Relaxed structures from a DFT study of a C vacancy near the interface of SiO2 on 4H-SiC(1-100)

They can include metastable forms and reference structures, such as a clean host or a free molecule. Learned potentials proposed many of the starting structures, and made any amorphous part.

A periodic cell (C79H4O69Si112, charge +1, net moment 1 μB), relaxed in HSE06:
264
Lattice="12.3112 0 0 0 10.0772 0 -0.1149 0.7693 25.09" pbc="T T T"
Si 7.623 5.165 0.196
Si 4.527 5.276 0.185
C 7.764 7.07 0.212
C 4.608 7.189 0.167
H 3.038 10.023 0.192
Si 1.48 5.288 0.329
C 1.49 7.177 0.255
Si 10.746 5.138 0.372
C 10.74 7.032 0.384
Si 3.029 2.783 1.139
C 6.074 4.575 1.071
Si 3.058 7.756 1.137
Si 6.166 7.768 1.063
Si 12.294 2.644 1.18
Si 6.094 2.692 1.165
C 9.148 4.538 1.153
C 12.302 4.529 1.194
C 3.036 4.673 1.203
Si 9.212 7.753 1.213
Si 12.28 7.753 1.195
C 3.043 9.625 1.215
C 12.231 9.632 1.214
C 6.166 9.652 1.183
C 9.186 9.651 1.207
Si 9.176 2.695 1.262
Si 4.592 0.198 2.035
C 4.55 2.099 2.034
Si 1.496 0.183 2.051
Si 7.658 0.189 2.111
Si 10.719 0.18 2.11
C 1.534 2.077 2.054
C 7.617 2.086 2.116
C 10.74 2.075 2.092
Si 6.113 5.218 2.882
Si 9.179 5.211 2.927
C 3.055 7.133 2.931
C 6.15 7.116 2.867
Si 3.048 5.248 2.957
Si 12.283 5.194 2.958
C 9.205 7.107 2.966
C 12.285 7.093 2.957
Si 1.506 2.7 3.827
Si 4.572 2.714 3.815
Si 10.738 2.701 3.843
C 4.587 4.599 3.82
C 7.642 4.597 3.821
C 10.728 4.587 3.829
Si 1.512 7.733 3.829
Si 4.605 7.748 3.787
Si 7.662 7.741 3.82
Si 10.747 7.727 3.845
C 1.494 9.623 3.831
C 4.594 9.637 3.82
Si 7.642 2.713 3.872
C 1.517 4.583 3.855
C 7.658 9.632 3.868
C 10.73 9.617 3.867
Si 3.04 0.157 4.697
Si 6.113 0.192 4.727
Si 9.2 0.181 4.744
Si 12.275 0.174 4.727
C 3.061 2.058 4.729
C 9.197 2.079 4.733
C 12.281 2.073 4.719
C 6.074 2.089 4.775
Si 1.501 5.204 5.619
Si 4.599 5.232 5.583
Si 7.676 5.245 5.587
Si 10.74 5.224 5.6
C 1.508 7.092 5.614
C 4.597 7.121 5.58
C 7.672 7.131 5.598
C 10.746 7.112 5.618
Si 2.986 2.696 6.458
Si 9.215 2.712 6.492
Si 12.267 2.703 6.479
Si 6.158 2.786 6.528
C 3.08 4.564 6.515
C 6.134 4.638 6.474
C 9.209 4.598 6.489
C 12.272 4.586 6.506
Si 3.049 7.71 6.481
Si 6.133 7.743 6.48
Si 9.211 7.748 6.498
Si 12.278 7.73 6.508
C 3.007 9.587 6.463
C 6.121 9.643 6.49
C 9.207 9.635 6.512
C 12.271 9.62 6.499
Si 4.534 10.162 7.341
C 1.502 2.058 7.362
C 7.667 2.081 7.371
C 10.753 2.084 7.401
Si 1.491 10.236 7.375
Si 7.668 10.264 7.379
Si 10.746 10.261 7.401
Si 6.141 5.257 8.241
C 6.154 7.135 8.249
Si 3.056 5.228 8.294
Si 9.22 5.235 8.266
Si 12.264 5.226 8.287
C -0.035 7.116 8.291
C 3.064 7.113 8.27
C 9.217 7.125 8.27
Si 4.659 2.768 9.012
Si 1.494 2.703 9.123
Si 7.692 2.718 9.129
C 1.495 4.587 9.145
C 7.666 4.603 9.094
Si 4.626 7.723 9.144
C 4.596 9.61 9.118
C 7.689 9.638 9.142
Si 10.764 2.716 9.186
C 4.623 4.629 9.158
C 10.734 4.606 9.213
Si 1.514 7.74 9.156
Si 10.735 7.749 9.19
Si 7.687 7.756 9.156
C 1.504 9.628 9.152
C 10.762 9.638 9.176
C 3.103 2.057 9.824
C 6.122 2.067 9.909
C 9.213 2.083 10.02
Si 3.067 10.232 9.991
Si 6.135 10.261 9.976
Si 9.226 10.277 10.047
C 0.001 2.096 10.097
Si -0.019 10.268 10.086
Si 7.66 5.243 10.841
Si 1.485 5.238 10.915
C 1.523 7.127 10.927
C 4.674 7.12 10.925
C 7.688 7.139 10.932
Si 4.659 5.232 10.982
Si 10.724 5.26 11.022
C 10.715 7.153 10.992
Si 3.068 2.708 11.557
Si 6.071 2.684 11.681
C 3.045 4.592 11.718
C 6.144 9.685 11.739
Si 9.224 2.691 11.791
C 6.215 4.552 11.832
C 9.126 4.568 11.779
Si 3.115 7.701 11.764
Si -0.026 7.762 11.809
Si 6.184 7.813 11.826
C 3.082 9.576 11.77
C 9.229 9.701 11.83
Si -0.001 2.755 11.91
C -0.038 4.65 11.921
Si 9.18 7.825 11.874
C -0.012 9.627 11.878
C 4.527 2.095 12.549
C 1.635 2.053 12.601
C 7.609 2.124 12.605
Si 4.6 10.285 12.628
C 10.751 2.09 12.705
Si 1.58 10.224 12.675
Si 7.654 10.336 12.654
Si 10.77 10.295 12.791
O 8.695 4.942 13.129
O 3.285 6.925 13.21
O 12.241 7.098 13.303
Si 2.993 5.336 13.431
O 6.388 7.518 13.449
Si 7.154 4.447 13.504
O 8.969 7.573 13.499
Si 0.086 5.505 13.617
H 10.69 2.482 13.729
O 7.298 2.831 13.838
O 2.141 2.538 13.872
H 4.638 9.841 14.033
Si 3.776 2.784 14.088
O 1.572 5.245 14.173
O 1.746 9.724 14.202
O 7.608 9.738 14.166
O 4.014 4.405 14.288
Si 7.658 8.112 14.33
O 10.822 9.834 14.358
O 6.628 5.122 14.831
O 11.399 5.087 14.809
O 4.195 2.091 15.454
O 2.798 7.745 15.732
Si 1.772 9.006 15.653
O 7.658 7.843 15.918
O 0.244 8.535 15.936
Si 11.192 9.419 15.889
Si 11.35 4.682 16.378
Si 6.111 5.165 16.362
O 5.079 6.411 16.444
O 11.034 3.098 16.455
O 9.961 8.688 16.602
O 2.297 10.103 16.732
O 11.528 0.625 16.786
Si 3.993 7.529 16.824
Si 4.206 2.839 16.895
O 5.493 3.785 16.93
O 2.963 3.851 17.087
O 0.465 4.927 17.139
O 10.141 5.448 17.102
O 4.634 9.025 17.073
O 7.442 5.27 17.216
Si 8.511 8.361 17.238
Si 11.708 2.036 17.471
O 0.944 2.425 17.717
Si 3.605 10.15 17.701
Si 1.546 3.923 17.84
O 4.2 1.568 17.899
Si 8.798 5.532 18.001
O 7.784 9.642 17.968
O 3.265 7.114 18.213
O 8.671 7.141 18.324
O 11.041 2.134 18.929
O 8.857 4.371 19.145
O 3.205 9.606 19.173
O 1.825 4.329 19.376
Si 8.011 10.21 19.506
Si 3.338 8.03 19.55
O 9.579 9.791 19.646
O 7.882 1.791 19.788
O 4.809 7.782 20.157
Si 8.547 3.258 20.314
O 11.695 8.178 20.37
Si 11.276 2.174 20.53
O 2.081 7.643 20.46
O 7.004 9.321 20.473
Si 10.667 9.388 20.763
Si 1.212 4.344 20.87
O 0.194 3.098 21.009
O 11.52 0.661 21.063
O 9.901 2.814 21.084
O 0.413 5.751 21.052
Si 0.619 7.359 21.07
Si 6.101 8.078 21.073
O 6.923 6.688 21.262
O 7.778 4.19 21.44
O 2.429 4.143 21.959
O 9.683 8.981 21.972
Si 7.79 5.651 22.171
O 9.228 6.43 22.373
O 5.483 8.363 22.535
O 0.634 7.889 22.586
Si 9.371 7.892 23.085
O 2.931 8.98 23.148
Si 2.738 4.501 23.503
Si 4.471 8.936 23.625
O 7.307 5.468 23.727
Si 1.401 8.789 23.658
O 0.753 10.295 23.71
O 4.086 5.412 23.775
O 4.959 10.499 23.77
O 7.639 0.899 23.889
O 10.482 0.878 23.927
O 1.455 5.41 23.93
O 8.003 8.243 23.936
H 10.682 5.486 24.054
O 10.645 8.11 24.073
Si 11.975 1.033 24.586
Si 6.167 1.119 24.578
Si 9.058 1.207 24.63
O 2.859 3.26 24.589
O -0.091 2.647 24.798
O 5.957 2.724 24.783
O 9.054 2.824 24.857

A periodic cell (C79H4O69Si112), relaxed in HSE06:
264
Lattice="12.3112 0 0 0 10.0772 0 -0.1149 0.7693 25.09" pbc="T T T"
Si 7.612 5.154 0.206
Si 4.518 5.263 0.195
C 7.753 7.059 0.216
C 4.598 7.178 0.17
H 3.029 10.008 0.192
Si 1.469 5.273 0.337
C 1.478 7.164 0.258
Si 10.732 5.126 0.381
C 10.726 7.019 0.388
Si 3.016 2.765 1.147
C 6.064 4.565 1.077
Si 3.047 7.742 1.146
Si 6.155 7.758 1.073
Si 12.276 2.628 1.176
Si 6.079 2.681 1.181
C 9.134 4.527 1.159
C 12.289 4.514 1.195
C 3.026 4.658 1.206
Si 9.198 7.743 1.221
Si 12.266 7.737 1.201
C 3.03 9.61 1.216
C 6.152 9.642 1.188
C 9.166 9.641 1.211
C 12.21 9.616 1.209
Si 9.153 2.684 1.279
Si 1.477 0.165 2.046
Si 4.577 0.186 2.045
C 1.512 2.058 2.039
C 4.539 2.086 2.045
Si 7.64 0.185 2.124
Si 10.701 0.169 2.114
C 7.597 2.081 2.139
C 10.723 2.063 2.092
Si 6.104 5.206 2.897
Si 9.168 5.201 2.939
C 3.048 7.114 2.932
C 6.142 7.104 2.871
Si 3.043 5.227 2.968
Si 12.277 5.174 2.967
C 9.192 7.098 2.969
C 12.272 7.073 2.956
Si 1.494 2.671 3.82
Si 4.552 2.694 3.844
Si 10.723 2.687 3.848
C 4.581 4.583 3.828
C 7.635 4.594 3.832
C 10.72 4.574 3.83
Si 1.501 7.701 3.834
Si 4.598 7.732 3.797
Si 7.65 7.742 3.829
Si 10.736 7.714 3.848
C 1.466 9.591 3.815
C 4.582 9.62 3.82
Si 7.61 2.709 3.912
C 1.512 4.556 3.853
C 7.638 9.633 3.875
C 10.711 9.604 3.865
Si 6.091 0.207 4.743
Si 9.183 0.178 4.748
Si 12.258 0.156 4.723
C 3.019 2.02 4.69
C 9.184 2.075 4.739
C 12.263 2.054 4.711
Si 3.009 10.204 4.676
C 6.049 2.102 4.838
Si 1.53 5.14 5.635
Si 4.608 5.2 5.605
Si 10.746 5.212 5.604
Si 7.675 5.254 5.598
C 1.507 7.04 5.612
C 4.593 7.102 5.584
C 7.664 7.146 5.603
C 10.74 7.099 5.616
C 2.959 9.538 6.434
Si 3.055 2.489 6.493
Si 9.22 2.711 6.502
Si 12.267 2.681 6.478
C 3.117 4.466 6.534
C 9.216 4.601 6.49
C 12.276 4.565 6.505
C 6.159 4.66 6.486
Si 3.038 7.686 6.472
Si 9.207 7.75 6.497
Si 12.278 7.705 6.5
Si 6.117 7.771 6.485
C 9.191 9.634 6.512
C 12.248 9.593 6.489
C 6.079 9.681 6.5
Si 6.13 2.803 6.679
C 1.464 2.025 7.349
Si 4.43 10.289 7.27
C 7.71 2.091 7.391
C 10.754 2.078 7.398
Si 1.463 10.213 7.361
Si 7.652 10.282 7.379
Si 10.736 10.257 7.395
Si 6.16 5.287 8.245
C 6.168 7.163 8.25
Si -0.029 5.217 8.28
Si 3.09 5.202 8.288
Si 9.234 5.239 8.266
C -0.026 7.109 8.288
C 3.075 7.101 8.261
C 9.226 7.13 8.27
Si 4.797 2.805 8.94
Si 1.526 2.695 9.091
Si 7.729 2.724 9.144
C 1.514 4.583 9.136
C 7.686 4.616 9.101
Si 1.529 7.736 9.145
Si 4.632 7.762 9.118
C 1.512 9.623 9.144
C 4.595 9.663 9.068
C 7.697 9.652 9.142
Si 10.789 2.716 9.18
C 10.752 4.608 9.211
C 4.66 4.662 9.178
Si 7.698 7.774 9.153
Si 10.746 7.751 9.183
C 10.769 9.64 9.173
C 3.164 2.087 9.771
C 6.177 2.087 9.954
C 9.249 2.092 10.035
Si 3.082 10.262 9.96
Si 6.14 10.289 9.96
Si 9.236 10.288 10.044
C 0.03 2.098 10.086
Si -0.005 10.271 10.073
Si 7.68 5.257 10.843
Si 1.508 5.242 10.9
C 1.537 7.132 10.92
C 4.688 7.153 10.912
C 7.702 7.154 10.932
Si 4.683 5.26 10.973
Si 10.742 5.267 11.015
C 10.728 7.16 10.989
Si 3.107 2.724 11.511
Si 6.105 2.701 11.692
C 3.069 4.608 11.708
Si 3.13 7.72 11.747
C 3.095 9.597 11.75
C 6.156 9.703 11.728
Si 9.249 2.703 11.8
C 6.237 4.575 11.846
C 9.148 4.58 11.783
Si -0.01 7.769 11.8
Si 6.195 7.834 11.814
C 9.242 9.713 11.83
Si 0.023 2.762 11.888
C -0.017 4.657 11.912
Si 9.193 7.837 11.869
C 0.002 9.633 11.871
C 4.548 2.113 12.539
C 1.664 2.07 12.567
C 7.634 2.145 12.628
Si 4.611 10.303 12.609
Si 7.665 10.356 12.65
C 10.782 2.101 12.705
Si 1.598 10.242 12.65
Si 10.786 10.307 12.78
O 8.724 4.958 13.136
O 3.298 6.943 13.198
O -0.056 7.105 13.298
Si 3.011 5.351 13.414
O 6.394 7.533 13.443
Si 7.18 4.466 13.506
O 8.981 7.587 13.498
Si 0.106 5.511 13.603
H 10.735 2.491 13.73
O 2.154 2.555 13.844
O 7.333 2.854 13.865
H 4.641 9.858 14.016
Si 3.785 2.801 14.063
O 1.592 5.261 14.168
O 1.756 9.748 14.187
O 7.614 9.749 14.163
O 4.028 4.421 14.282
Si 7.665 8.124 14.319
O 10.831 9.848 14.354
O 6.657 5.148 14.836
O 11.422 5.092 14.803
O 4.186 2.105 15.439
Si 1.781 9.026 15.631
O 2.807 7.764 15.719
O 7.666 7.852 15.912
O 0.257 8.552 15.928
Si 11.201 9.43 15.878
Si 11.355 4.687 16.367
Si 6.116 5.179 16.354
O 5.081 6.423 16.441
O 11.039 3.103 16.452
O 9.973 8.693 16.596
O 2.304 10.117 16.72
O 11.529 0.629 16.79
Si 3.996 7.544 16.812
Si 4.205 2.851 16.875
O 5.492 3.798 16.912
O 2.962 3.861 17.086
O 0.462 4.933 17.148
O 10.135 5.448 17.085
O 4.641 9.037 17.069
O 7.428 5.281 17.241
Si 8.521 8.368 17.228
Si 11.71 2.041 17.47
O 0.946 2.43 17.718
Si 3.61 10.164 17.689
Si 1.547 3.929 17.841
O 4.206 1.582 17.884
Si 8.801 5.538 17.996
O 7.791 9.645 17.965
O 3.262 7.131 18.201
O 8.686 7.148 18.317
O 11.042 2.139 18.928
O 8.87 4.376 19.142
O 3.209 9.621 19.163
O 1.831 4.326 19.379
Si 3.335 8.044 19.54
Si 8.009 10.212 19.504
O 9.576 9.797 19.652
O 7.88 1.796 19.783
O 4.804 7.788 20.151
Si 8.545 3.264 20.309
O 2.075 7.659 20.446
O 11.691 8.182 20.37
Si 11.273 2.178 20.53
O 6.997 9.324 20.468
Si 10.663 9.389 20.77
Si 1.214 4.345 20.872
O 0.19 3.103 21.008
O 0.417 5.754 21.041
O 11.515 0.665 21.064
O 9.897 2.817 21.082
Si 0.618 7.363 21.067
Si 6.092 8.082 21.075
O 6.913 6.691 21.264
O 7.77 4.195 21.43
O 2.427 4.141 21.962
O 9.678 8.975 21.974
Si 7.781 5.653 22.174
O 9.22 6.429 22.365
O 5.467 8.367 22.532
O 0.631 7.882 22.584
Si 9.364 7.886 23.091
O 2.919 8.975 23.152
Si 2.732 4.493 23.513
Si 4.458 8.93 23.635
O 7.303 5.464 23.727
Si 1.389 8.78 23.668
O 0.73 10.282 23.707
O 4.08 5.405 23.778
O 4.944 10.494 23.776
O 7.62 0.888 23.891
O 10.456 0.868 23.926
O 1.446 5.4 23.931
O 7.993 8.23 23.936
H 10.663 5.479 24.06
O 10.637 8.099 24.075
Si 11.95 1.018 24.587
Si 6.152 1.111 24.591
Si 9.036 1.197 24.641
O 2.853 3.248 24.59
O 12.193 2.634 24.788
O 5.948 2.717 24.793
O 9.024 2.813 24.87

A periodic cell (C79H4O69Si112, net moment 2 μB), relaxed in HSE06:
264
Lattice="12.3112 0 0 0 10.0772 0 -0.1149 0.7693 25.09" pbc="T T T"
Si 7.624 5.168 0.206
Si 4.529 5.282 0.195
C 7.766 7.075 0.217
C 4.611 7.197 0.172
H 3.045 10.037 0.201
Si 1.482 5.296 0.337
C 1.494 7.187 0.259
Si 10.747 5.146 0.378
C 10.743 7.04 0.387
C 6.075 4.581 1.075
Si 3.062 7.767 1.149
Si 6.168 7.774 1.075
Si 6.093 2.696 1.181
Si 12.3 2.653 1.19
Si 3.032 2.792 1.155
C 9.149 4.544 1.154
C 12.302 4.538 1.195
C 3.038 4.684 1.208
Si 9.215 7.759 1.22
Si 12.283 7.763 1.202
C 3.048 9.636 1.223
C 12.238 9.642 1.221
C 6.168 9.658 1.192
C 9.19 9.657 1.212
Si 9.176 2.701 1.27
Si 1.504 0.2 2.066
Si 4.595 0.208 2.054
Si 7.662 0.194 2.122
Si 10.724 0.189 2.118
C 1.537 2.092 2.066
C 4.551 2.108 2.052
C 7.619 2.09 2.123
C 10.743 2.083 2.091
Si 6.111 5.222 2.894
Si 9.178 5.215 2.934
C 3.058 7.145 2.936
C 6.151 7.121 2.872
Si 12.285 5.204 2.963
Si 3.048 5.258 2.968
C 9.208 7.111 2.967
C 12.289 7.105 2.958
Si 4.569 2.719 3.85
Si 10.741 2.708 3.846
C 4.587 4.607 3.825
C 7.642 4.596 3.82
C 10.728 4.594 3.826
Si 7.666 7.742 3.828
Si 10.75 7.734 3.849
Si 1.516 7.756 3.837
Si 4.607 7.759 3.8
C 1.506 9.644 3.841
C 4.598 9.648 3.831
Si 1.519 2.713 3.854
Si 7.637 2.711 3.888
C 1.513 4.6 3.854
C 7.665 9.632 3.873
C 10.738 9.623 3.869
Si 3.052 0.19 4.725
Si 6.12 0.192 4.742
Si 9.206 0.184 4.748
Si 12.281 0.187 4.734
C 9.202 2.081 4.73
C 12.278 2.084 4.718
C 3.059 2.087 4.767
C 6.078 2.087 4.794
Si 1.495 5.24 5.617
Si 4.59 5.238 5.593
Si 7.669 5.235 5.591
Si 10.738 5.229 5.601
C 1.506 7.129 5.612
C 4.602 7.131 5.584
C 7.678 7.121 5.597
C 10.749 7.116 5.616
Si 9.223 2.708 6.494
Si 12.261 2.711 6.482
Si 2.993 2.753 6.545
C 3.039 4.633 6.49
C 6.131 4.624 6.467
C 9.209 4.596 6.483
C 12.265 4.598 6.498
Si 3.058 7.736 6.49
Si 6.143 7.737 6.482
Si 9.214 7.744 6.496
Si 12.279 7.744 6.507
C 3.039 9.625 6.489
C 6.148 9.62 6.493
C 9.221 9.629 6.51
C 12.28 9.629 6.502
Si 6.15 2.747 6.586
C 1.454 2.072 7.359
C 7.708 2.07 7.364
C 10.751 2.087 7.397
Si 4.596 10.183 7.38
Si 1.5 10.26 7.379
Si 7.686 10.259 7.378
Si 10.755 10.266 7.399
Si 6.133 5.237 8.23
C 6.158 7.118 8.247
Si 3.054 5.229 8.276
Si 9.216 5.225 8.261
Si 12.262 5.223 8.28
C -0.035 7.114 8.287
C 3.062 7.117 8.272
C 9.219 7.116 8.268
Si 4.631 2.692 8.819
Si 1.489 2.689 9.114
Si 7.683 2.699 9.118
C 1.491 4.58 9.136
C 4.614 4.589 9.118
C 7.664 4.588 9.084
Si 4.629 7.705 9.143
C 4.605 9.573 9.137
C 7.694 9.624 9.14
Si 10.76 2.709 9.182
C 10.732 4.6 9.209
Si 1.515 7.738 9.15
Si 7.687 7.744 9.15
Si 10.736 7.743 9.184
C 1.502 9.621 9.15
C 10.764 9.632 9.173
C 3.1 2.032 9.799
C 6.098 2.052 9.871
C 9.21 2.073 10.018
Si 3.07 10.217 9.983
Si 6.137 10.254 9.97
Si 9.226 10.268 10.042
C -0.007 2.089 10.097
Si -0.017 10.263 10.081
Si 7.657 5.226 10.826
Si 1.485 5.224 10.9
Si 4.654 5.193 10.94
C 1.521 7.114 10.922
C 4.675 7.086 10.918
C 7.69 7.123 10.928
Si 10.721 5.249 11.015
C 10.716 7.142 10.989
Si 3.073 2.684 11.52
Si 6.063 2.663 11.632
C 3.043 4.569 11.7
C 6.147 9.665 11.735
Si 9.22 2.678 11.783
C 6.209 4.531 11.81
C 9.123 4.555 11.772
Si 3.119 7.68 11.752
Si -0.024 7.75 11.802
Si 6.182 7.791 11.814
C 3.084 9.554 11.767
C 9.23 9.688 11.827
Si -0.002 2.742 11.902
C -0.04 4.638 11.915
Si 9.18 7.812 11.866
C -0.013 9.614 11.875
C 4.528 2.078 12.528
C 1.639 2.039 12.584
C 7.598 2.111 12.586
Si 4.602 10.27 12.614
Si 7.651 10.323 12.643
C 10.748 2.08 12.703
Si 1.583 10.211 12.661
Si 10.77 10.285 12.783
O 8.683 4.928 13.121
O 3.283 6.905 13.203
O 12.245 7.087 13.301
Si 2.996 5.314 13.408
O 6.388 7.503 13.444
Si 7.138 4.427 13.478
O 8.973 7.562 13.496
Si 0.092 5.492 13.604
H 10.686 2.47 13.727
O 7.285 2.814 13.821
O 2.144 2.518 13.859
H 4.638 9.837 14.025
Si 3.779 2.767 14.061
O 1.577 5.225 14.162
O 1.741 9.717 14.197
O 7.611 9.728 14.161
O 4.016 4.388 14.274
Si 7.658 8.102 14.317
O 10.824 9.83 14.359
O 6.624 5.104 14.814
O 11.409 5.082 14.807
O 4.19 2.082 15.439
Si 1.771 9 15.642
O 2.795 7.736 15.73
O 7.657 7.837 15.911
O 0.245 8.532 15.942
Si 11.192 9.415 15.885
Si 6.112 5.152 16.341
Si 11.355 4.676 16.372
O 5.08 6.401 16.437
O 11.038 3.092 16.453
O 9.963 8.68 16.601
O 2.299 10.094 16.725
O 11.522 0.617 16.795
Si 3.994 7.52 16.813
Si 4.205 2.83 16.875
O 5.492 3.777 16.918
O 2.963 3.841 17.09
O 0.466 4.919 17.145
O 10.143 5.439 17.099
O 4.638 9.015 17.062
O 7.441 5.258 17.201
Si 8.509 8.355 17.227
Si 11.709 2.03 17.472
O 0.945 2.416 17.722
Si 3.61 10.143 17.686
Si 1.548 3.915 17.844
O 4.206 1.56 17.883
Si 8.795 5.525 17.988
O 7.787 9.636 17.966
O 3.272 7.109 18.209
O 8.666 7.132 18.315
O 11.041 2.139 18.93
O 8.852 4.367 19.138
O 3.215 9.603 19.163
O 1.827 4.322 19.381
Si 3.343 8.028 19.543
Si 8.013 10.206 19.504
O 9.581 9.792 19.647
O 7.882 1.789 19.787
O 4.811 7.777 20.157
Si 8.544 3.259 20.312
O 11.697 8.181 20.374
Si 11.276 2.179 20.531
O 2.083 7.648 20.451
O 7.002 9.32 20.47
Si 10.668 9.39 20.767
Si 1.216 4.347 20.877
O 0.191 3.105 21.014
O 11.52 0.665 21.061
O 9.899 2.817 21.083
O 0.42 5.756 21.052
Si 0.624 7.365 21.074
Si 6.099 8.079 21.077
O 6.922 6.69 21.266
O 7.778 4.195 21.437
O 2.43 4.146 21.968
O 9.682 8.984 21.973
Si 7.792 5.656 22.177
O 9.229 6.436 22.367
O 5.478 8.37 22.534
O 0.644 7.9 22.586
Si 9.372 7.896 23.09
O 2.935 8.992 23.15
Si 2.74 4.51 23.516
Si 4.474 8.944 23.635
O 7.313 5.473 23.73
Si 1.406 8.799 23.668
O 0.752 10.303 23.711
O 4.088 5.422 23.778
O 4.968 10.505 23.773
O 7.642 0.906 23.897
O 10.487 0.887 23.934
O 1.457 5.421 23.932
O 8.001 8.243 23.935
H 10.68 5.5 24.057
O 10.646 8.116 24.073
Si 11.979 1.043 24.597
Si 6.17 1.125 24.593
Si 9.061 1.214 24.641
O 2.862 3.27 24.599
O -0.084 2.657 24.803
O 5.955 2.73 24.794
O 9.054 2.832 24.861
